Relaxed point defects in Rb2Pb2Se3 (I213)

Each is one defect in a periodic cell, named by the atoms that it adds and removes. Nearby atoms may have rearranged, and its site needn't be the most stable one. Unless it was free, the lattice is the bulk crystal's, which may come from another functional.

One Se vacancy (Pb20Rb20Se29), relaxed in r2SCAN+rVV10:
69
Lattice="-10.2436 0 10.2436 10.2436 10.2436 0 -35.8526 -5.1218 5.1218" pbc="T T T"
Rb -8.18 2.283 1.955
Rb -2.181 3.129 2.01
Se -11.153 0.105 2.385
Se 0.795 5.164 2.438
Se -9.692 5.141 2.613
Rb 1.989 8.272 2.828
Rb -2.145 7.238 2.906
Rb -18.375 -2.19 3.053
Se -5.091 7.613 4.405
Se -25.701 -2.833 4.786
Pb -15.173 0.103 4.937
Pb -5.048 0.054 4.873
Se -7.724 0.865 4.97
Pb -5.181 4.898 5.036
Pb -10.457 0.279 5.101
Se -17.893 0.729 5.068
Se -23.127 4.194 5.138
Pb -25.47 -0.072 5.205
Se -28.164 0.607 5.226
Se -2.452 4.273 5.166
Pb -20.403 4.768 5.195
Pb -20.587 0.108 5.34
Se -12.813 4.318 5.276
Pb -30.868 -0.064 5.367
Pb -10.08 4.914 5.369
Se -0.12 7.815 5.731
Pb -15.446 4.875 5.945
Se -10.059 7.636 5.945
Se -30.685 -2.801 5.973
Rb -33.8 -3.066 7.215
Rb -2.979 7.152 7.318
Rb -12.989 7.417 7.256
Rb -7.084 8.106 7.271
Rb -27.745 -2.255 7.445
Se -26.552 5.147 7.641
Se -14.555 -0.016 7.661
Se -5.835 5.035 7.76
Se -24.882 -0.042 7.928
Rb -17.488 2.275 7.964
Rb -7.164 2.001 8.086
Rb -27.826 2.07 8.203
Rb -13.019 2.848 8.194
Rb -23.684 3.082 8.244
Se -20.515 2.855 9.312
Se -30.938 2.457 9.424
Se -10.084 2.521 9.47
Pb -15.4 5.427 9.522
Pb -20.734 0.116 9.919
Pb -10.009 5.267 9.935
Se -18.023 -0.518 10.083
Se -12.728 5.884 10.129
Pb -0.201 10.061 10.077
Pb -31.063 -0.228 10.192
Pb -20.569 5.507 10.17
Se -28.335 -0.768 10.304
Pb -35.63 -0.035 10.28
Pb -15.315 0.126 10.333
Pb -26.014 5.337 10.389
Se -23.309 6.052 10.352
Pb -25.625 -0.112 10.609
Se -15.465 2.894 10.701
Se -25.783 2.63 11.062
Rb -28.796 2.065 12.349
Rb -32.971 3.025 12.263
Rb -22.779 3.151 12.398
Se -30.056 5.098 12.709
Se -31.654 -0.011 12.92
Rb -38.78 -2.239 13.335
Rb -32.983 -3.063 13.459
